Relaxed structures from a DFT study of the N vacancy at the inversion domain boundary of the type IDB* on (10-10) in InN (P63mc)

They can include metastable forms and reference structures, such as a clean host or a free molecule. Learned potentials proposed many of the starting structures, and made any amorphous part.

A guest at one site (In144N143, charge +1), relaxed in r2SCAN:
287
Lattice="10.6427 0 0 0 11.4441 0 0 0 36.9844" pbc="T T T"
In 0 0.021 0.972
In 3.548 0.021 0.972
In 7.095 0.024 0.987
N 3.549 3.573 0.974
N 7.095 3.57 0.981
N 10.642 3.573 0.974
In 3.549 5.744 0.959
In 7.095 5.742 0.959
In 10.641 5.744 0.959
N -0.001 9.295 0.972
N 3.548 9.295 0.972
N 7.095 9.298 0.977
N 1.774 0.715 2.008
N 5.313 0.709 2.024
N 8.877 0.709 2.024
In 1.774 2.885 1.985
In 5.319 2.879 1.992
In 8.871 2.879 1.992
N 1.774 6.431 1.99
N 5.322 6.435 1.99
N 8.868 6.435 1.99
In 1.774 8.601 1.98
In 5.321 8.606 1.988
In 8.869 8.606 1.988
In 1.774 0.02 4.043
N 1.774 3.57 4.05
In 1.774 5.742 4.028
In 5.325 5.74 4.025
In 8.865 5.74 4.025
N 1.774 9.299 4.037
N 5.324 9.298 4.049
N 8.867 9.298 4.049
In 5.315 0.022 4.069
In 8.875 0.022 4.069
N 5.312 3.566 4.054
N 8.878 3.566 4.054
N 3.549 6.448 5.043
N 10.642 6.448 5.043
In 0.002 8.615 5.045
In 3.546 8.615 5.045
N 0.023 0.695 5.129
N 3.525 0.695 5.129
N 7.095 0.716 5.077
In 0.008 2.865 5.059
In 3.539 2.865 5.059
In 7.095 2.881 5.054
N 7.095 6.421 5.066
In 7.095 8.59 5.056
In 7.095 0.02 7.115
N 3.57 3.594 7.104
N 7.095 3.564 7.116
N 10.62 3.594 7.104
In 7.095 5.735 7.118
In 3.609 5.782 7.076
In 10.581 5.782 7.076
N 0.025 9.278 7.124
N 3.522 9.278 7.124
N 7.095 9.307 7.106
In 0.091 0.007 7.182
In 3.456 0.007 7.182
N 5.283 0.668 8.105
N 8.907 0.668 8.105
In 5.324 2.881 8.112
In 8.866 2.881 8.112
N 1.774 6.24 8.133
N 5.337 6.436 8.114
N 8.853 6.436 8.114
In 1.774 8.517 8.105
In 5.328 8.642 8.117
In 8.862 8.642 8.117
In 1.774 3.401 8.187
In 1.774 0.654 10.097
N 1.774 2.851 10.217
In 5.321 0.652 10.274
In 8.869 0.652 10.274
N 5.326 2.857 10.263
N 8.864 2.857 10.263
In 1.774 6.373 10.316
In 5.321 6.394 10.277
In 8.87 6.394 10.277
N 1.774 8.558 10.252
N 5.317 8.601 10.271
N 8.873 8.601 10.271
N 0.045 0.002 11.21
N 3.502 0.002 11.21
In 0.011 9.274 11.249
In 3.537 9.274 11.249
In 3.565 3.524 11.27
In 7.095 3.547 11.26
In 10.626 3.524 11.27
N 3.555 5.685 11.272
N 7.095 5.712 11.265
N 10.635 5.685 11.272
In 7.095 9.261 11.27
N 7.095 11.425 11.262
In 0.018 0.679 13.295
In 3.529 0.679 13.295
In 7.095 0.689 13.32
N 0.007 2.845 13.305
N 3.541 2.845 13.305
N 7.095 2.855 13.306
In 3.551 6.41 13.327
In 7.095 6.406 13.327
In 10.64 6.41 13.327
N 0.003 8.579 13.295
N 3.545 8.579 13.295
N 7.095 8.572 13.314
In 1.774 3.544 14.342
In 5.32 3.538 14.337
In 8.871 3.538 14.337
N 1.774 5.715 14.33
N 5.32 5.709 14.333
N 8.87 5.709 14.333
In 1.774 9.258 14.338
In 5.318 9.263 14.333
In 8.872 9.263 14.333
N 1.774 11.428 14.324
N 5.309 11.436 14.307
N 8.881 11.436 14.307
In 1.774 0.68 16.383
In 5.316 0.678 16.375
In 8.874 0.678 16.375
N 5.32 2.849 16.376
N 8.871 2.849 16.376
N 1.774 2.85 16.379
In 1.774 6.402 16.392
In 5.321 6.403 16.39
In 8.869 6.403 16.39
N 1.774 8.572 16.379
N 5.319 8.574 16.375
N 8.871 8.574 16.375
In -0.001 3.54 17.411
In 3.548 3.54 17.411
In 7.095 3.539 17.407
N 0 5.711 17.405
N 3.548 5.711 17.405
N 7.095 5.71 17.403
In 0 9.263 17.41
In 3.547 9.263 17.41
In 7.095 9.263 17.405
N 0 11.433 17.398
N 3.547 11.433 17.398
N 7.095 11.435 17.388
In 7.095 0.679 19.449
N 7.095 2.85 19.449
N 7.095 8.574 19.448
In 0 0.68 19.455
In 3.548 0.68 19.455
N 0 2.851 19.453
N 3.548 2.851 19.453
In 0 6.402 19.46
In 3.548 6.402 19.46
In 7.095 6.403 19.458
N 0 8.573 19.452
N 3.547 8.573 19.452
In 1.774 3.542 20.481
In 5.322 3.542 20.48
In 8.868 3.542 20.48
N 1.774 5.713 20.478
N 5.322 5.713 20.477
N 8.868 5.713 20.477
In 1.774 9.265 20.481
In 5.322 9.265 20.48
In 8.868 9.265 20.48
N 1.774 11.436 20.475
N 5.323 11.436 20.472
N 8.867 11.436 20.472
In 1.774 0.682 22.53
In 5.322 0.682 22.528
In 8.868 0.682 22.528
N 1.774 2.854 22.527
N 5.322 2.854 22.526
N 8.869 2.854 22.526
In 1.774 6.405 22.532
In 5.322 6.405 22.532
In 8.869 6.405 22.532
N 1.774 8.576 22.527
N 5.322 8.576 22.526
N 8.869 8.576 22.526
In 0 3.55 23.546
In 3.548 3.55 23.546
In 7.095 3.55 23.546
In 0 9.273 23.546
In 3.548 9.273 23.546
In 7.095 9.273 23.546
N -0.001 11.44 23.549
N 3.548 11.44 23.549
N 7.095 11.44 23.55
N 0 5.718 23.551
N 3.548 5.718 23.551
N 7.095 5.718 23.551
In 0 0.686 25.608
In 3.548 0.686 25.608
In 7.095 0.686 25.608
N 0 2.851 25.596
N 3.548 2.851 25.596
N 7.095 2.851 25.596
In 0 6.408 25.609
In 3.548 6.408 25.609
In 7.095 6.408 25.609
N 0 8.574 25.596
N 3.548 8.574 25.596
N 7.095 8.574 25.596
N 1.774 0.014 26.601
N 5.321 0.014 26.601
N 8.869 0.014 26.601
In 1.774 3.528 26.597
In 5.321 3.528 26.597
In 8.869 3.528 26.597
N 1.774 5.735 26.6
N 5.321 5.735 26.601
N 8.869 5.735 26.6
In 1.774 9.251 26.597
In 5.321 9.251 26.597
In 8.869 9.251 26.597
In 1.774 0.038 28.763
In 5.321 0.038 28.762
In 8.869 0.038 28.762
N 1.774 3.553 28.76
N 5.321 3.553 28.76
N 8.869 3.553 28.76
In 1.774 5.76 28.761
In 5.321 5.76 28.761
In 8.869 5.76 28.761
N 1.774 9.276 28.76
N 5.321 9.276 28.76
N 8.869 9.276 28.76
In 7.095 2.879 29.75
In 0 8.602 29.75
In 3.548 8.602 29.75
In 7.095 8.602 29.749
N 0 0.714 29.767
N 3.548 0.714 29.767
N 7.095 0.714 29.767
In 0 2.879 29.75
In 3.548 2.879 29.75
N 0 6.437 29.764
N 3.548 6.437 29.764
N 7.095 6.437 29.764
In -0.001 0.015 31.815
In 3.548 0.015 31.815
In 7.095 0.015 31.815
N -0.001 3.568 31.811
N 3.548 3.568 31.811
N 7.095 3.569 31.81
In 0 5.736 31.811
In 3.548 5.736 31.811
In 7.095 5.736 31.811
N 0 9.291 31.81
N 3.548 9.291 31.81
N 7.095 9.291 31.81
N 1.774 0.71 32.838
N 5.322 0.71 32.84
N 8.868 0.71 32.84
In 1.774 2.882 32.828
In 5.322 2.882 32.829
In 8.868 2.882 32.829
N 1.774 6.433 32.832
N 5.321 6.433 32.832
N 8.869 6.433 32.832
In 1.774 8.604 32.827
In 5.322 8.604 32.828
In 8.868 8.604 32.828
In 1.774 0.021 34.882
In 5.323 0.021 34.885
In 8.867 0.021 34.885
N 1.774 3.572 34.885
N 5.323 3.571 34.886
N 8.868 3.571 34.886
In 1.774 5.743 34.875
In 5.322 5.742 34.875
In 8.868 5.742 34.875
N 1.774 9.295 34.884
N 5.322 9.295 34.884
N 8.868 9.295 34.884
N 0 0.711 35.915
N 3.548 0.711 35.915
N 7.095 0.71 35.926
In 0 2.882 35.901
In 3.548 2.882 35.901
In 7.095 2.881 35.905
N 0 6.434 35.904
N 3.548 6.434 35.904
N 7.095 6.435 35.905
In -0.001 8.605 35.899
In 3.548 8.605 35.899
In 7.095 8.606 35.903

A guest at one site (In144N143, charge +1), relaxed in r2SCAN:
287
Lattice="10.6427 0 0 0 11.4441 0 0 0 36.9844" pbc="T T T"
In 0 0.003 0.961
In 3.548 0.006 0.963
In 7.094 0.006 0.963
N 0 3.557 0.976
N 3.545 3.56 0.98
N 7.097 3.56 0.98
In 0 5.729 0.963
In 3.547 5.732 0.965
In 7.095 5.732 0.965
N 0 9.278 0.971
N 3.546 9.28 0.974
N 7.096 9.28 0.974
N 1.771 0.693 1.999
N 5.321 0.696 1.994
N 8.871 0.693 1.999
In 1.773 2.861 1.981
In 5.321 2.865 1.988
In 8.87 2.861 1.981
N 1.771 6.415 2.002
N 5.321 6.418 1.996
N 8.872 6.415 2.002
In 1.772 8.587 1.984
In 5.321 8.588 1.985
In 8.87 8.587 1.984
In 5.321 0.003 4.034
N 5.321 3.56 4.047
In 1.781 5.731 4.041
In 5.321 5.733 4.038
In 8.862 5.731 4.041
N 1.765 9.267 4.048
N 5.321 9.277 4.043
N 8.878 9.267 4.048
In 1.78 11.438 4.036
In 8.863 11.438 4.036
N 1.768 3.556 4.059
N 8.874 3.556 4.059
In 0 2.839 5.014
N 0 0.697 5.072
N 3.547 0.691 5.061
N 7.096 0.691 5.061
In 3.553 2.853 5.054
In 7.089 2.853 5.054
N 0 6.372 5.098
N 3.548 6.419 5.069
N 7.095 6.419 5.069
In 0 8.561 5.062
In 3.549 8.587 5.056
In 7.094 8.587 5.056
In 3.543 0.019 7.117
In 7.099 0.019 7.117
N 3.527 3.569 7.105
N 7.116 3.569 7.105
In 0 5.695 7.145
In 3.556 5.737 7.119
In 7.087 5.737 7.119
N 0 9.272 7.108
N 3.538 9.294 7.109
N 7.104 9.294 7.109
In 0 11.428 7.118
N 1.756 0.729 8.086
N 5.321 0.69 8.104
N 8.886 0.729 8.086
In 1.726 2.927 8.084
In 5.321 2.894 8.109
In 8.917 2.927 8.084
N 1.764 6.373 8.118
N 5.321 6.416 8.113
N 8.878 6.373 8.118
In 1.773 8.601 8.109
In 5.321 8.63 8.109
In 8.869 8.601 8.109
N 1.762 2.906 10.235
N 8.88 2.906 10.235
In 1.77 0.695 10.261
In 5.321 0.672 10.272
In 8.873 0.695 10.261
N 5.321 2.881 10.257
In 1.773 6.392 10.293
In 5.321 6.408 10.28
In 8.87 6.392 10.293
N 1.773 8.595 10.257
N 5.321 8.613 10.263
N 8.869 8.595 10.257
N 0 0.007 11.252
N 3.537 0.007 11.254
N 7.105 0.007 11.254
In 0 3.564 11.272
In 3.549 3.563 11.25
In 7.093 3.563 11.25
N 0 5.723 11.28
N 3.551 5.724 11.271
N 7.092 5.724 11.271
In 0 9.282 11.254
In 3.544 9.283 11.258
In 7.098 9.283 11.258
In 0 0.697 13.321
In 3.545 0.702 13.319
In 7.098 0.702 13.319
N 0 2.865 13.308
N 3.543 2.87 13.295
N 7.099 2.87 13.295
In 0 6.43 13.336
In 3.548 6.427 13.33
In 7.094 6.427 13.33
N 0 8.598 13.303
N 3.546 8.594 13.305
N 7.096 8.594 13.305
N 1.774 0.006 14.329
N 5.321 0.008 14.323
N 8.869 0.006 14.329
In 1.774 3.557 14.338
In 5.321 3.555 14.329
In 8.868 3.557 14.338
N 1.774 5.728 14.335
N 5.321 5.726 14.333
N 8.868 5.728 14.335
In 1.774 9.279 14.339
In 5.321 9.28 14.336
In 8.868 9.279 14.339
In 1.773 0.694 16.388
In 5.321 0.694 16.384
In 8.869 0.694 16.388
N 1.774 2.865 16.379
N 5.321 2.865 16.372
N 8.868 2.865 16.379
In 1.774 6.417 16.394
In 5.321 6.416 16.391
In 8.868 6.417 16.394
N 1.773 8.587 16.38
N 5.321 8.587 16.378
N 8.869 8.587 16.38
N 0 0.003 17.404
N 3.548 0.003 17.402
N 7.094 0.003 17.402
In 0 3.553 17.411
In 3.549 3.553 17.409
In 7.094 3.553 17.409
N 0 5.724 17.407
N 3.548 5.724 17.407
N 7.094 5.724 17.407
In 0 9.276 17.412
In 3.548 9.276 17.41
In 7.094 9.276 17.41
In 0 0.691 19.459
In 3.548 0.691 19.458
In 7.095 0.691 19.458
N 0 2.862 19.453
N 3.548 2.862 19.452
N 7.094 2.862 19.452
In 0 6.413 19.462
In 3.548 6.413 19.461
In 7.095 6.413 19.461
N 0 8.584 19.454
N 3.548 8.584 19.453
N 7.095 8.584 19.453
N 1.774 0.001 20.478
N 5.321 0.001 20.478
N 8.868 0.001 20.478
In 1.774 3.552 20.481
In 5.321 3.552 20.481
In 8.868 3.552 20.481
N 1.774 5.723 20.48
N 5.321 5.723 20.48
N 8.868 5.723 20.48
In 1.774 9.275 20.482
In 5.321 9.275 20.482
In 8.868 9.275 20.482
In 1.774 0.69 22.532
In 5.321 0.69 22.532
In 8.869 0.69 22.532
N 1.774 2.861 22.527
N 5.321 2.861 22.528
N 8.869 2.861 22.527
In 1.774 6.412 22.533
In 5.321 6.412 22.533
In 8.869 6.412 22.533
N 1.774 8.583 22.528
N 5.321 8.583 22.528
N 8.869 8.583 22.528
In 0 3.557 23.546
In 3.547 3.557 23.547
In 7.095 3.557 23.547
In 0 9.279 23.547
In 3.547 9.279 23.547
In 7.095 9.279 23.547
N 0 0.002 23.552
N 3.547 0.002 23.552
N 7.095 0.002 23.552
N 0 5.724 23.553
N 3.547 5.724 23.553
N 7.095 5.724 23.553
In 0 0.691 25.609
In 3.547 0.691 25.61
In 7.095 0.691 25.61
N 0 2.856 25.597
N 3.547 2.856 25.597
N 7.095 2.856 25.597
In 0 6.412 25.61
In 3.547 6.412 25.61
In 7.095 6.412 25.61
N 0 8.577 25.597
N 3.547 8.577 25.597
N 7.095 8.577 25.597
N 1.774 0.016 26.602
N 5.321 0.017 26.602
N 8.869 0.016 26.602
In 1.774 3.531 26.597
In 5.321 3.531 26.597
In 8.869 3.531 26.597
N 1.774 5.738 26.603
N 5.321 5.738 26.603
N 8.869 5.738 26.603
In 1.774 9.254 26.597
In 5.321 9.254 26.597
In 8.869 9.254 26.597
In 1.774 0.038 28.761
In 5.321 0.038 28.761
In 8.869 0.039 28.761
N 1.774 3.553 28.761
N 5.321 3.553 28.761
N 8.869 3.553 28.761
In 1.774 5.76 28.762
In 5.321 5.76 28.762
In 8.869 5.76 28.762
N 1.774 9.276 28.76
N 5.321 9.276 28.76
N 8.869 9.276 28.76
In 0 2.878 29.749
In 3.548 2.879 29.749
In 7.095 2.879 29.749
In 0 8.601 29.748
In 3.548 8.601 29.748
In 7.095 8.601 29.748
N 0 0.713 29.766
N 3.547 0.713 29.766
N 7.095 0.713 29.766
N 0 6.435 29.766
N 3.547 6.435 29.767
N 7.095 6.435 29.767
In 0 0.01 31.811
In 3.548 0.01 31.811
In 7.095 0.01 31.811
N 0 3.564 31.811
N 3.548 3.564 31.812
N 7.094 3.564 31.812
In 0 5.732 31.811
In 3.548 5.732 31.812
In 7.095 5.732 31.812
N 0 9.286 31.81
N 3.548 9.287 31.81
N 7.095 9.287 31.81
N 1.774 0.704 32.834
N 5.321 0.705 32.836
N 8.869 0.704 32.834
In 1.774 2.875 32.826
In 5.321 2.876 32.829
In 8.869 2.875 32.826
N 1.774 6.426 32.835
N 5.321 6.426 32.836
N 8.869 6.426 32.835
In 1.774 8.598 32.825
In 5.321 8.598 32.826
In 8.869 8.598 32.825
In 1.774 0.011 34.876
In 5.321 0.011 34.877
In 8.869 0.011 34.876
N 1.774 3.563 34.886
N 5.321 3.563 34.889
N 8.868 3.563 34.886
In 1.774 5.733 34.876
In 5.321 5.734 34.879
In 8.869 5.733 34.876
N 1.774 9.284 34.883
N 5.321 9.285 34.885
N 8.869 9.284 34.883
N 0 0.7 35.908
N 3.546 0.701 35.909
N 7.096 0.701 35.909
In 0 2.87 35.898
In 3.547 2.871 35.901
In 7.096 2.871 35.901
N 0 6.421 35.909
N 3.546 6.422 35.91
N 7.096 6.422 35.91
In 0 8.592 35.896
In 3.547 8.594 35.898
In 7.095 8.594 35.898

A guest at one site (In144N143, charge +1), relaxed in r2SCAN:
287
Lattice="10.6427 0 0 0 11.4441 0 0 0 36.9844" pbc="T T T"
In 0 0.003 0.957
In 3.548 0.008 0.971
In 7.094 0.008 0.971
N 0 3.564 0.967
N 3.546 3.562 0.971
N 7.097 3.562 0.971
In 0 5.736 0.96
In 3.547 5.735 0.961
In 7.095 5.735 0.961
N 0 9.281 0.969
N 3.545 9.284 0.976
N 7.098 9.284 0.976
N 1.761 0.698 2.014
N 5.321 0.702 1.998
N 8.881 0.698 2.014
In 1.772 2.872 1.974
In 5.321 2.873 1.983
In 8.871 2.872 1.974
N 1.773 6.421 2
N 5.321 6.42 1.992
N 8.87 6.421 2
In 1.771 8.593 1.985
In 5.321 8.588 1.985
In 8.871 8.592 1.985
In 5.321 0.004 4.033
In 8.887 0.019 4.049
N 1.764 3.533 4.042
N 8.879 3.533 4.042
N 5.321 3.56 4.038
In 1.773 5.721 4.037
In 5.321 5.736 4.036
In 8.869 5.721 4.038
N 1.76 9.304 4.048
N 5.321 9.282 4.04
N 8.882 9.303 4.048
In 1.754 0.02 4.05
In 0 2.843 5.048
N 3.531 0.696 5.061
N 7.111 0.696 5.061
In 3.554 2.868 5.058
In 7.088 2.868 5.058
N 0 6.403 5.06
N 3.542 6.42 5.057
N 7.101 6.42 5.057
In 0 8.56 5.052
In 3.547 8.589 5.056
In 7.095 8.589 5.056
In 0 0.005 7.135
In 3.553 0.006 7.122
In 7.089 0.006 7.122
N 0 3.542 7.081
N 3.549 3.574 7.099
N 7.094 3.574 7.099
In 0 5.724 7.116
In 3.549 5.74 7.119
In 7.094 5.74 7.119
N 0 9.302 7.088
N 3.547 9.29 7.101
N 7.095 9.29 7.101
N 1.766 0.696 8.083
N 5.321 0.696 8.101
N 8.877 0.696 8.083
In 1.782 2.906 8.107
In 5.321 2.905 8.11
In 8.861 2.906 8.107
N 1.767 6.405 8.104
N 5.321 6.41 8.107
N 8.875 6.405 8.104
In 1.777 8.613 8.106
In 5.321 8.615 8.11
In 8.865 8.613 8.106
In 1.77 0.673 10.274
In 5.321 0.673 10.273
In 8.873 0.673 10.273
N 1.773 2.875 10.255
N 5.321 2.878 10.261
N 8.869 2.875 10.254
In 1.773 6.393 10.276
In 5.321 6.392 10.276
In 8.87 6.393 10.276
N 1.772 8.6 10.256
N 5.321 8.599 10.262
N 8.87 8.6 10.256
In 0 3.551 11.261
In 3.548 3.552 11.261
In 7.095 3.552 11.261
N 0 5.714 11.266
N 3.546 5.716 11.265
N 7.097 5.716 11.265
In 0 9.27 11.261
In 3.547 9.272 11.259
In 7.096 9.272 11.259
N 0 11.436 11.261
N 3.544 11.439 11.256
N 7.098 11.439 11.256
In 0 0.694 13.324
In 3.547 0.695 13.321
In 7.096 0.695 13.321
N 0 2.861 13.306
N 3.547 2.862 13.306
N 7.096 2.862 13.306
In 0 6.416 13.326
In 3.547 6.417 13.325
In 7.096 6.417 13.325
N 0 8.584 13.308
N 3.547 8.585 13.306
N 7.096 8.585 13.306
In 1.774 3.55 14.338
In 5.321 3.549 14.337
In 8.869 3.55 14.338
N 1.774 5.72 14.333
N 5.321 5.721 14.332
N 8.869 5.72 14.333
In 1.774 9.271 14.338
In 5.321 9.271 14.336
In 8.869 9.271 14.338
N 1.774 11.442 14.33
N 5.321 11.443 14.327
N 8.869 11.442 14.33
In 1.774 0.689 16.388
In 5.321 0.689 16.386
In 8.869 0.689 16.388
N 1.774 2.859 16.381
N 5.321 2.859 16.379
N 8.869 2.859 16.381
In 1.774 6.411 16.39
In 5.321 6.411 16.389
In 8.869 6.411 16.39
N 1.774 8.581 16.381
N 5.321 8.582 16.38
N 8.869 8.581 16.381
In 0 3.549 17.411
In 3.548 3.549 17.41
In 7.095 3.549 17.41
N 0 5.72 17.406
N 3.548 5.72 17.406
N 7.095 5.72 17.406
In 0 9.271 17.411
In 3.548 9.271 17.41
In 7.095 9.271 17.41
N 0 11.442 17.405
N 3.548 11.442 17.404
N 7.095 11.442 17.404
In 0 0.688 19.459
In 3.548 0.688 19.458
In 7.095 0.688 19.458
N 0 2.859 19.455
N 3.548 2.859 19.454
N 7.095 2.859 19.454
In 0 6.411 19.46
In 3.548 6.411 19.459
In 7.095 6.411 19.459
N 0 8.581 19.455
N 3.548 8.581 19.455
N 7.095 8.581 19.455
N 1.774 -0.001 20.479
N 5.321 -0.001 20.479
N 8.869 -0.001 20.479
In 1.774 3.551 20.481
In 5.321 3.551 20.481
In 8.869 3.551 20.481
N 1.774 5.721 20.48
N 5.321 5.721 20.48
N 8.869 5.721 20.48
In 1.774 9.273 20.481
In 5.321 9.273 20.481
In 8.869 9.273 20.481
In 1.774 0.69 22.531
In 5.321 0.69 22.531
In 8.869 0.69 22.531
N 1.774 2.861 22.529
N 5.321 2.861 22.528
N 8.869 2.861 22.529
In 1.774 6.412 22.531
In 5.321 6.412 22.531
In 8.869 6.412 22.532
N 1.774 8.583 22.529
N 5.321 8.583 22.529
N 8.869 8.583 22.529
In 0 3.558 23.546
In 3.548 3.558 23.545
In 7.095 3.558 23.545
In 0 9.28 23.546
In 3.548 9.28 23.546
In 7.095 9.28 23.546
N 0 0.003 23.553
N 3.548 0.003 23.553
N 7.095 0.003 23.553
N 0 5.725 23.553
N 3.548 5.725 23.553
N 7.095 5.725 23.553
In 0 0.693 25.609
In 3.547 0.693 25.609
In 7.095 0.693 25.609
N 0 2.857 25.597
N 3.547 2.857 25.597
N 7.095 2.857 25.597
In 0 6.415 25.608
In 3.547 6.415 25.608
In 7.095 6.415 25.608
N 0 8.58 25.598
N 3.547 8.58 25.598
N 7.095 8.58 25.598
N 1.774 0.019 26.603
N 5.321 0.019 26.603
N 8.869 0.019 26.603
In 1.774 3.534 26.595
In 5.321 3.534 26.595
In 8.869 3.534 26.595
N 1.774 5.741 26.602
N 5.321 5.741 26.602
N 8.869 5.741 26.602
In 1.774 9.257 26.596
In 5.321 9.257 26.596
In 8.869 9.257 26.596
In 1.774 0.041 28.761
In 5.321 0.041 28.761
In 8.868 0.041 28.761
N 1.774 3.557 28.76
N 5.321 3.557 28.76
N 8.869 3.557 28.76
In 1.774 5.764 28.76
In 5.321 5.764 28.759
In 8.869 5.764 28.76
N 1.774 9.279 28.761
N 5.321 9.279 28.76
N 8.868 9.279 28.761
In 0 2.882 29.745
In 3.548 2.882 29.746
In 7.095 2.882 29.746
In 0 8.604 29.746
In 3.548 8.604 29.747
In 7.095 8.604 29.747
N 0 0.716 29.767
N 3.548 0.716 29.768
N 7.095 0.716 29.768
N 0 6.439 29.765
N 3.548 6.439 29.765
N 7.095 6.439 29.765
In 0 0.013 31.81
In 3.549 0.013 31.812
In 7.094 0.013 31.812
N 0 3.567 31.809
N 3.548 3.568 31.81
N 7.094 3.568 31.81
In 0 5.735 31.808
In 3.548 5.735 31.809
In 7.094 5.735 31.809
N 0 9.29 31.81
N 3.548 9.29 31.811
N 7.094 9.29 31.811
N 1.774 0.707 32.836
N 5.321 0.707 32.842
N 8.869 0.707 32.836
In 1.774 2.879 32.822
In 5.321 2.879 32.824
In 8.868 2.879 32.822
N 1.774 6.429 32.833
N 5.321 6.43 32.835
N 8.869 6.429 32.833
In 1.774 8.601 32.823
In 5.321 8.601 32.827
In 8.868 8.601 32.823
In 1.774 0.013 34.876
In 5.321 0.015 34.884
In 8.869 0.013 34.876
N 1.775 3.566 34.881
N 5.321 3.565 34.884
N 8.868 3.566 34.881
In 1.774 5.736 34.873
In 5.321 5.737 34.875
In 8.868 5.736 34.873
N 1.774 9.288 34.883
N 5.321 9.289 34.887
N 8.868 9.288 34.883
N 0 0.705 35.91
N 3.543 0.703 35.919
N 7.099 0.703 35.919
In 0 2.876 35.891
In 3.547 2.875 35.896
In 7.095 2.875 35.896
N 0 6.425 35.905
N 3.546 6.426 35.907
N 7.096 6.426 35.907
In 0 8.594 35.893
In 3.546 8.596 35.898
In 7.096 8.596 35.898
